Relaxed structures: 4H SiC(0001)A on Pmc21 AlGaN2(010) [wurtzite (10-10)]

4 cells of SiC(0001)A on 2 of AlGaN2(010), with [2-1-10] along [10-1]; the film is strained by +2.2% and −4.4% in the plane and +0.3% along its normal. The learned potential PET-MAD placed the film on the substrate, for up to three pairs of terminations. DFT then relaxed up to 6 Å on each side of the interface, with the rest of the substrate held and the rest of the film rigid, and the same atoms of each slab alone.

The interface (16 Al, 40 C, 16 Ga, 32 N and 40 Si atoms), relaxed in r2SCAN+rVV10:
144
Lattice="3.1415 5.0877 0 -3.1415 5.0877 0 0 0 60.48" pbc="T T F"
N 0 1.965 7.24
N 0 7.053 7.24
Ga 0 0.17 7.454
Ga 0 5.258 7.454
Al -1.57 7.619 8.003
Al 1.572 7.619 8.003
N -1.57 4.422 8.109
N 1.571 4.422 8.109
N -1.571 6.983 9.844
N 1.57 6.983 9.844
Al -1.571 5.1 9.928
Al 1.571 5.1 9.928
Ga -0.001 2.53 10.772
N 0 4.499 10.754
Ga -0.001 7.618 10.772
N 0 9.587 10.754
Ga 0 0.002 12.612
N 0 1.963 12.641
Ga 0 5.09 12.612
N 0 7.051 12.641
Al -1.571 2.544 13.513
Al 1.571 2.544 13.513
N -1.571 4.433 13.55
N 1.571 4.433 13.55
Al -1.571 5.088 15.315
Al 1.571 5.088 15.315
N -1.571 6.976 15.278
N 1.571 6.976 15.278
Ga 0 2.546 16.216
N 0 4.507 16.187
Ga 0 7.634 16.216
N 0 9.595 16.187
Ga 0 0.002 18.047
Ga 0 5.09 18.047
N 0 1.963 18.076
N 0 7.051 18.076
Al -1.571 2.544 18.948
Al 1.571 2.544 18.948
N -1.571 4.433 18.985
N 1.571 4.433 18.985
N -1.571 6.976 20.713
N 1.571 6.976 20.713
Al -1.571 5.088 20.75
Al 1.571 5.088 20.75
N 0 4.507 21.622
N 0 9.595 21.622
Ga 0 2.546 21.651
Ga 0 7.634 21.651
Ga -0.002 0.009 23.47
N 0.004 1.966 23.512
Ga 0.001 5.097 23.47
N -0.004 7.054 23.512
Al 1.571 2.547 24.415
Al -1.571 2.554 24.376
N -1.571 4.447 24.398
N 1.571 4.434 24.388
Al 1.57 5.058 26.147
N 1.57 6.951 26.125
Al -1.571 5.12 26.151
N -1.571 7.008 26.209
N -0.009 4.501 27
N 0.008 9.588 27
Ga -0.104 2.503 27.177
Ga 0.103 7.591 27.177
Si -0.057 4.893 28.743
Si 0.056 9.981 28.743
C -0.01 1.62 29.081
C 0.009 6.708 29.081
Si -1.571 7.465 29.163
C -1.571 4.19 29.381
C 1.57 4.17 29.378
Si -0.059 1.785 31.086
Si 0.057 6.873 31.086
Si -1.571 4.305 31.159
Si 1.57 4.285 31.237
C -1.571 6.075 31.734
C -0.01 3.488 31.81
C 1.57 6.038 31.769
C 0.009 8.576 31.81
Si -1.571 6.032 33.649
Si -0.005 3.468 33.683
Si 1.57 6.026 33.681
Si 0.003 8.556 33.683
C -0.001 1.745 34.309
C -1.571 4.289 34.309
C 1.57 4.289 34.309
C -0.001 6.833 34.309
Si -0.001 1.724 36.19
Si -1.572 4.268 36.19
Si 1.57 4.268 36.19
Si -0.001 6.812 36.19
C -0.002 5.08 36.825
C -1.572 7.623 36.825
C 1.569 7.623 36.825
C -0.002 10.167 36.825
Si -0.002 0.012 38.713
Si -1.572 2.556 38.713
Si 1.569 2.556 38.713
Si -0.002 5.1 38.713
C -0.001 1.744 39.354
C -1.571 4.288 39.354
C 1.57 4.288 39.354
C -0.001 6.832 39.354
Si 0 1.764 41.236
Si -1.571 4.307 41.236
Si 1.57 4.307 41.236
Si 0 6.851 41.236
C 0 3.496 41.871
C -1.57 6.04 41.871
C 1.571 6.04 41.871
C 0 8.584 41.871
Si 0 3.477 43.76
Si -1.571 6.021 43.76
Si 1.571 6.021 43.76
Si 0 8.564 43.76
C -0.001 1.745 44.401
C -1.571 4.289 44.401
C 1.57 4.289 44.401
C -0.001 6.833 44.401
Si -0.001 1.724 46.282
Si -1.572 4.268 46.282
Si 1.57 4.268 46.282
Si -0.001 6.812 46.282
C -0.002 5.08 46.917
C -1.572 7.623 46.917
C 1.569 7.623 46.917
C -0.002 10.167 46.917
Si -3.106 5.123 48.802
Si -0.04 5.124 48.803
Si -1.572 7.613 48.807
Si -1.573 2.554 48.851
C 1.568 4.301 49.253
C -0.004 1.752 49.492
C -1.573 4.281 49.492
C 0.001 6.841 49.493
Si 1.573 4.347 51.028
Si 0.019 1.78 51.513
Si -1.573 4.34 51.508
Si -0.024 6.867 51.513
C -1.574 6.063 51.891
C 0.117 3.579 51.959
C 1.568 5.958 51.977
C -0.12 8.666 51.96
Si 1.565 4.361 53.225

The strained slab of 4H SiC(0001)A alone (40 C and 40 Si atoms), relaxed in r2SCAN+rVV10:
80
Lattice="3.1415 5.0877 0 -3.1415 5.0877 0 0 0 38.4" pbc="T T F"
Si -3.098 5.11 7.08
Si -0.047 5.11 7.08
Si -1.573 7.577 7.107
C 0.003 1.747 7.345
C -1.573 4.244 7.34
C -0.006 6.835 7.344
C 1.569 4.278 7.382
Si -0.019 1.782 9.225
Si -1.573 4.302 9.234
Si 0.015 6.87 9.225
Si 1.569 4.316 9.339
C -0.005 3.503 9.894
C -1.573 6.046 9.9
C 1.569 6.055 9.894
C 0.001 8.591 9.894
Si -0.006 3.474 11.793
Si -1.573 6.019 11.773
Si 1.569 6.026 11.793
Si 0.002 8.562 11.793
C -0.002 1.746 12.422
C -1.573 4.289 12.422
C 1.569 4.289 12.422
C -0.002 6.833 12.422
Si -0.003 1.724 14.303
Si -1.574 4.268 14.303
Si 1.568 4.268 14.303
Si -0.003 6.812 14.303
C -0.003 5.08 14.938
C -1.574 7.623 14.938
C 1.568 7.623 14.938
C -0.003 10.167 14.938
Si -0.003 0.013 16.826
Si -1.574 2.556 16.826
Si 1.567 2.556 16.826
Si -0.003 5.1 16.826
C -0.002 1.744 17.467
C -1.573 4.288 17.467
C 1.568 4.288 17.467
C -0.002 6.832 17.467
Si -0.002 1.764 19.349
Si -1.573 4.308 19.349
Si 1.569 4.308 19.349
Si -0.002 6.851 19.349
C -0.001 3.496 19.985
C -1.572 6.04 19.985
C 1.57 6.04 19.985
C -0.001 8.584 19.985
Si -0.002 3.477 21.873
Si -1.572 6.021 21.873
Si 1.569 6.021 21.873
Si -0.002 8.565 21.873
C -0.002 1.746 22.514
C -1.573 4.289 22.514
C 1.569 4.289 22.514
C -0.002 6.833 22.514
Si -0.003 1.724 24.395
Si -1.574 4.268 24.395
Si 1.568 4.268 24.395
Si -0.003 6.812 24.395
C -0.003 5.08 25.03
C -1.574 7.623 25.03
C 1.568 7.623 25.03
C -0.003 10.167 25.03
Si -3.108 5.123 26.915
Si -0.042 5.124 26.916
Si -1.574 7.613 26.92
Si -1.574 2.555 26.964
C 1.567 4.301 27.366
C -0.005 1.752 27.605
C -1.574 4.281 27.605
C 0 6.841 27.606
Si 1.572 4.347 29.141
Si 0.017 1.78 29.626
Si -1.574 4.34 29.621
Si -0.025 6.868 29.627
C -1.575 6.063 30.004
C 0.116 3.58 30.072
C 1.566 5.958 30.09
C -0.121 8.666 30.073
Si 1.563 4.361 31.338

The interface (16 Al, 40 C, 16 Ga, 32 N and 40 Si atoms), relaxed in r2SCAN+rVV10:
144
Lattice="3.1415 5.0877 0 -3.1415 5.0877 0 0 0 60.48" pbc="T T F"
N 0 1.965 7.666
N 0 7.053 7.666
Ga 0 0.17 7.88
Ga 0 5.258 7.88
Al -1.57 7.619 8.428
Al 1.572 7.619 8.428
N -1.57 4.422 8.535
N 1.571 4.422 8.535
N -1.571 6.983 10.27
N 1.57 6.983 10.27
Al -1.571 5.1 10.354
Al 1.571 5.1 10.354
Ga -0.001 2.53 11.198
N 0 4.499 11.179
Ga -0.001 7.618 11.198
N 0 9.587 11.179
Ga 0 0.002 13.037
Ga 0 5.09 13.037
N 0 1.963 13.067
N 0 7.051 13.067
Al -1.571 2.544 13.939
Al 1.571 2.544 13.939
N -1.571 4.433 13.976
N 1.571 4.433 13.976
Al -1.571 5.088 15.741
Al 1.571 5.088 15.741
N -1.571 6.976 15.704
N 1.571 6.976 15.704
Ga 0 2.546 16.642
N 0 4.507 16.613
Ga 0 7.634 16.642
N 0 9.595 16.613
Ga 0 0.002 18.473
N 0 1.963 18.502
Ga 0 5.09 18.473
N 0 7.051 18.502
Al -1.571 2.544 19.374
Al 1.571 2.544 19.374
N -1.571 4.433 19.411
N 1.571 4.433 19.411
N -1.571 6.976 21.139
N 1.571 6.976 21.139
Al -1.571 5.088 21.176
Al 1.571 5.088 21.176
N 0 4.507 22.048
N 0 9.595 22.048
Ga 0 2.546 22.077
Ga 0 7.634 22.077
N 0.006 1.955 23.898
Ga -3.111 5.088 23.937
Ga 0.007 5.082 23.936
N -0.014 7.04 23.902
Al 1.565 7.626 24.728
Al 1.568 2.551 24.753
N -1.546 4.423 24.949
N 1.598 4.416 24.881
N -1.846 6.945 26.429
N 1.5 6.861 26.386
Al 1.588 5.002 26.68
Al -1.55 5.136 26.792
Ga -0.193 2.527 27.432
N 0.039 4.439 27.686
Ga 0.351 7.667 27.653
N 0.018 9.626 27.716
C -1.361 6.869 27.872
Si 0.008 4.668 29.521
Si -0.001 9.76 29.544
Si -1.585 7.161 29.633
Si 1.59 7.236 29.722
C 1.571 3.845 30.191
C -1.563 3.91 30.242
C -0.001 1.275 30.283
C 0.006 6.365 30.27
Si -1.565 3.903 32.125
Si 1.575 3.88 32.1
Si 0.008 6.407 32.145
Si 0.001 1.32 32.156
C 0.003 3.068 32.748
C 0.007 8.155 32.745
C -1.566 5.617 32.786
C 1.574 5.599 32.774
Si 0.004 3.038 34.652
Si -1.567 5.581 34.652
Si 1.575 5.582 34.652
Si 0.004 8.125 34.652
C 0.004 1.306 35.294
C -1.567 3.85 35.294
C 1.574 3.85 35.294
C 0.004 6.394 35.294
Si 0.003 1.285 37.175
Si -1.568 3.829 37.175
Si 1.574 3.829 37.175
Si 0.003 6.373 37.175
C 0.002 4.64 37.81
C -1.568 7.184 37.81
C 1.573 7.184 37.81
C 0.002 9.728 37.81
Si 0.002 4.661 39.698
Si -1.568 7.205 39.698
Si 1.573 7.205 39.698
Si 0.002 9.749 39.698
C 0.003 1.305 40.338
C -1.568 3.849 40.338
C 1.574 3.849 40.338
C 0.003 6.392 40.338
Si 0.004 1.325 42.22
Si -1.567 3.868 42.22
Si 1.574 3.868 42.22
Si 0.003 6.412 42.22
C 0.004 3.057 42.856
C -1.566 5.601 42.856
C 1.575 5.601 42.856
C 0.004 8.144 42.856
Si 0.004 3.038 44.744
Si -1.567 5.581 44.744
Si 1.575 5.582 44.744
Si 0.004 8.125 44.744
C 0.004 1.306 45.385
C -1.567 3.85 45.385
C 1.574 3.85 45.385
C 0.004 6.394 45.385
Si 0.003 1.285 47.267
Si -1.568 3.829 47.267
Si 1.574 3.829 47.267
Si 0.003 6.373 47.267
C 0.002 4.64 47.902
C -1.568 7.184 47.902
C 1.573 7.184 47.902
C 0.002 9.728 47.902
Si 0.001 4.677 49.794
Si -1.558 7.199 49.795
Si 1.561 7.199 49.795
Si 0.003 9.755 49.796
C 0.002 1.329 50.412
C -1.55 3.844 50.409
C 1.554 3.845 50.407
C 0.002 6.399 50.408
Si 0 1.247 52.339
Si -1.725 3.97 52.31
Si 1.728 3.971 52.306
Si -0.001 6.442 52.408
C -1.556 5.651 52.833
C 1.556 5.653 52.826
C 0.002 8.16 52.842

The strained slab of 4H SiC(0001)A alone (40 C and 40 Si atoms), relaxed in r2SCAN+rVV10:
80
Lattice="3.1415 5.0877 0 -3.1415 5.0877 0 0 0 38.4" pbc="T T F"
C 0.033 8.07 6.987
Si -1.352 7.314 8.073
Si 1.417 7.314 8.073
Si 0.032 9.605 8.088
C 0.033 1.324 8.416
Si 0.032 4.661 8.643
C -1.533 3.864 8.926
C 1.597 3.864 8.927
C 0.032 6.386 8.944
Si 0.032 1.347 10.617
Si -1.542 3.884 10.783
Si 1.606 3.884 10.783
Si 0.032 6.43 10.787
C 0.032 3.055 11.365
C -1.558 5.627 11.363
C 1.622 5.628 11.363
C 0.032 8.162 11.397
Si 0.032 3.045 13.266
Si -1.539 5.589 13.266
Si 1.603 5.589 13.266
Si 0.032 8.133 13.266
C 0.032 1.314 13.908
C -1.539 3.858 13.908
C 1.602 3.858 13.908
C 0.031 6.402 13.908
Si 0.031 1.293 15.789
Si -1.54 3.837 15.789
Si 1.602 3.837 15.789
Si 0.031 6.38 15.789
C 0.03 4.648 16.424
C -1.54 7.192 16.424
C 1.601 7.192 16.424
C 0.03 9.736 16.424
Si 0.03 4.669 18.311
Si -1.54 7.213 18.311
Si 1.601 7.213 18.311
Si 0.03 9.757 18.311
C 0.031 1.312 18.952
C -1.54 3.856 18.952
C 1.602 3.856 18.952
C 0.031 6.4 18.952
Si 0.031 1.332 20.834
Si -1.539 3.876 20.834
Si 1.602 3.876 20.834
Si 0.031 6.42 20.834
C 0.032 3.064 21.47
C -1.538 5.608 21.47
C 1.603 5.608 21.47
C 0.032 8.152 21.47
Si 0.032 3.045 23.358
Si -1.539 5.589 23.358
Si 1.603 5.589 23.358
Si 0.032 8.133 23.358
C 0.032 1.314 23.999
C -1.539 3.858 23.999
C 1.602 3.858 23.999
C 0.031 6.402 23.999
Si 0.031 1.293 25.881
Si -1.54 3.837 25.881
Si 1.602 3.837 25.881
Si 0.031 6.38 25.881
C 0.03 4.648 26.515
C -1.54 7.192 26.515
C 1.601 7.192 26.515
C 0.03 9.736 26.515
Si 0.029 4.685 28.408
Si -1.53 7.207 28.409
Si 1.589 7.207 28.409
Si 0.03 9.763 28.41
C 0.03 1.336 29.026
C -1.523 3.852 29.023
C 1.582 3.853 29.021
C 0.03 6.407 29.022
Si -1.697 3.978 30.924
Si 1.756 3.979 30.92
Si 0.028 1.255 30.953
Si 0.027 6.45 31.022
C -1.528 5.659 31.447
C 1.584 5.66 31.44
C 0.03 8.168 31.455

The interface (16 Al, 40 C, 16 Ga, 32 N and 40 Si atoms), relaxed in r2SCAN+rVV10:
144
Lattice="3.1415 5.0877 0 -3.1415 5.0877 0 0 0 60.48" pbc="T T F"
N 0 1.965 7.66
N 0 7.053 7.66
Ga 0 0.17 7.874
Ga 0 5.258 7.874
Al -1.57 7.619 8.423
Al 1.572 7.619 8.423
N -1.57 4.422 8.529
N 1.571 4.422 8.529
Al -1.571 5.1 10.348
Al 1.571 5.1 10.348
N -1.571 6.983 10.264
N 1.57 6.983 10.264
Ga -0.001 2.53 11.192
N 0 4.499 11.174
Ga -0.001 7.618 11.192
N 0 9.587 11.174
Ga 0 0.002 13.032
Ga 0 5.09 13.032
N 0 1.963 13.061
N 0 7.051 13.061
Al -1.571 2.544 13.933
Al 1.571 2.544 13.933
N -1.571 4.433 13.97
N 1.571 4.433 13.97
Al -1.571 5.088 15.735
Al 1.571 5.088 15.735
N -1.571 6.976 15.698
N 1.571 6.976 15.698
Ga 0 2.546 16.636
N 0 4.507 16.607
Ga 0 7.634 16.636
N 0 9.595 16.607
Ga 0 0.002 18.467
N 0 1.963 18.496
Ga 0 5.09 18.467
N 0 7.051 18.496
Al -1.571 2.544 19.368
Al 1.571 2.544 19.368
N -1.571 4.433 19.405
N 1.571 4.433 19.405
N -1.571 6.976 21.133
N 1.571 6.976 21.133
Al -1.571 5.088 21.17
Al 1.571 5.088 21.17
N 0 4.507 22.042
N 0 9.595 22.042
Ga 0 2.546 22.071
Ga 0 7.634 22.071
N -0.005 1.959 23.888
Ga -0.005 5.084 23.936
Ga 3.112 5.093 23.938
N 0.014 7.043 23.892
Al -1.569 2.561 24.743
Al -1.563 7.63 24.722
N -1.597 4.425 24.89
N 1.548 4.425 24.942
N -1.496 6.873 26.382
N 1.848 6.934 26.403
Al -1.582 5.022 26.698
Al 1.559 5.159 26.785
Ga 0.19 2.542 27.402
N -0.009 4.453 27.683
Ga -0.37 7.71 27.659
N -0.025 9.673 27.734
C 1.358 6.99 27.849
Si 0.02 4.62 29.522
Si 1.61 7.127 29.627
Si 0.032 9.725 29.558
Si -1.565 7.227 29.714
C -1.538 5.448 30.183
C 1.596 5.395 30.239
C -0.009 2.927 30.29
C 0.067 8.011 30.285
Si 1.598 5.447 32.136
Si -1.539 5.465 32.123
Si 0.016 2.934 32.16
Si 0.041 8.021 32.159
C 0.023 4.661 32.785
C -1.542 7.2 32.769
C 1.6 7.183 32.784
C 0.035 9.749 32.782
Si 0.029 4.681 34.666
Si -1.542 7.225 34.666
Si 1.6 7.225 34.666
Si 0.029 9.768 34.666
C 0.028 1.325 35.3
C -1.542 3.869 35.3
C 1.599 3.869 35.3
C 0.028 6.413 35.3
Si 0.029 1.305 37.188
Si -1.542 3.848 37.188
Si 1.599 3.848 37.188
Si 0.029 6.392 37.188
C 0.029 4.661 37.829
C -1.541 7.205 37.829
C 1.6 7.205 37.829
C 0.029 9.749 37.829
Si 0.03 4.641 39.711
Si -1.541 7.185 39.711
Si 1.6 7.185 39.711
Si 0.03 9.729 39.711
C 0.031 2.909 40.346
C -1.54 5.453 40.346
C 1.601 5.453 40.346
C 0.031 7.997 40.346
Si 0.03 2.928 42.235
Si -1.54 5.472 42.235
Si 1.601 5.472 42.235
Si 0.03 8.016 42.235
C 0.03 4.659 42.876
C -1.541 7.203 42.876
C 1.6 7.203 42.876
C 0.03 9.747 42.876
Si 0.029 4.681 44.757
Si -1.542 7.225 44.757
Si 1.6 7.225 44.757
Si 0.029 9.768 44.757
C 0.028 1.325 45.392
C -1.542 3.869 45.392
C 1.599 3.869 45.392
C 0.028 6.413 45.392
Si 0.029 1.305 47.28
Si -1.542 3.848 47.28
Si 1.599 3.848 47.28
Si 0.029 6.392 47.28
C 0.029 4.661 47.921
C -1.541 7.205 47.921
C 1.6 7.205 47.921
C 0.029 9.749 47.921
Si 0.028 4.629 49.804
Si -1.531 7.181 49.82
Si 1.586 7.182 49.819
Si 0.029 9.699 49.815
C 0.029 2.91 50.418
C -1.528 5.429 50.408
C 1.587 5.429 50.407
C 0.029 7.979 50.412
Si 0.022 2.852 52.349
Si -1.691 5.529 52.316
Si 1.763 5.539 52.307
Si 0.027 8.005 52.409
C -1.535 7.219 52.828
C 1.586 7.218 52.835
C 0.03 9.724 52.852

The strained slab of 4H SiC(0001)A alone (40 C and 40 Si atoms), relaxed in r2SCAN+rVV10:
80
Lattice="3.1415 5.0877 0 -3.1415 5.0877 0 0 0 38.4" pbc="T T F"
C -0.001 1.27 6.977
Si -1.768 7.115 8.064
Si 1.764 7.114 8.065
Si -0.002 9.922 8.079
C -0.001 8.029 8.416
Si -0.002 4.682 8.653
C -0.002 2.956 8.945
C -1.562 5.48 8.926
C 1.557 5.479 8.927
Si -0.002 8.065 10.612
Si -0.002 2.967 10.797
Si -1.581 5.524 10.788
Si 1.577 5.524 10.788
C -0.002 4.706 11.42
C -1.556 7.26 11.371
C 1.553 7.26 11.371
C -0.002 9.776 11.37
Si -0.002 4.732 13.273
Si -1.573 7.276 13.273
Si 1.569 7.276 13.273
Si -0.002 9.819 13.273
C -0.002 1.376 13.908
C -1.573 3.92 13.908
C 1.568 3.92 13.908
C -0.002 6.464 13.908
Si -0.002 1.356 15.795
Si -1.573 3.899 15.795
Si 1.569 3.899 15.795
Si -0.002 6.443 15.795
C -0.001 4.712 16.436
C -1.572 7.256 16.436
C 1.569 7.256 16.436
C -0.001 9.8 16.436
Si -0.001 4.692 18.318
Si -1.572 7.236 18.318
Si 1.57 7.236 18.318
Si -0.001 9.78 18.318
C 0 2.96 18.954
C -1.571 5.504 18.954
C 1.57 5.504 18.954
C 0 8.048 18.954
Si -0.001 2.979 20.842
Si -1.571 5.523 20.842
Si 1.57 5.523 20.842
Si -0.001 8.067 20.842
C -0.001 4.71 21.483
C -1.572 7.254 21.483
C 1.57 7.254 21.483
C -0.001 9.798 21.483
Si -0.002 4.732 23.364
Si -1.573 7.276 23.364
Si 1.569 7.276 23.364
Si -0.002 9.819 23.364
C -0.002 1.376 23.999
C -1.573 3.92 23.999
C 1.568 3.92 23.999
C -0.002 6.464 23.999
Si -0.002 1.356 25.887
Si -1.573 3.899 25.887
Si 1.569 3.899 25.887
Si -0.002 6.443 25.887
C -0.001 4.712 26.528
C -1.572 7.256 26.528
C 1.569 7.256 26.528
C -0.001 9.8 26.528
Si -0.002 4.68 28.411
Si -1.561 7.232 28.427
Si 1.556 7.233 28.426
Si -0.001 9.75 28.422
C -0.002 2.961 29.025
C -1.559 5.48 29.015
C 1.556 5.48 29.014
C -0.002 8.03 29.019
Si -1.722 5.58 30.923
Si 1.732 5.59 30.914
Si -0.008 2.903 30.956
Si -0.004 8.056 31.016
C -1.566 7.27 31.435
C 1.555 7.269 31.442
C -0.001 9.775 31.459
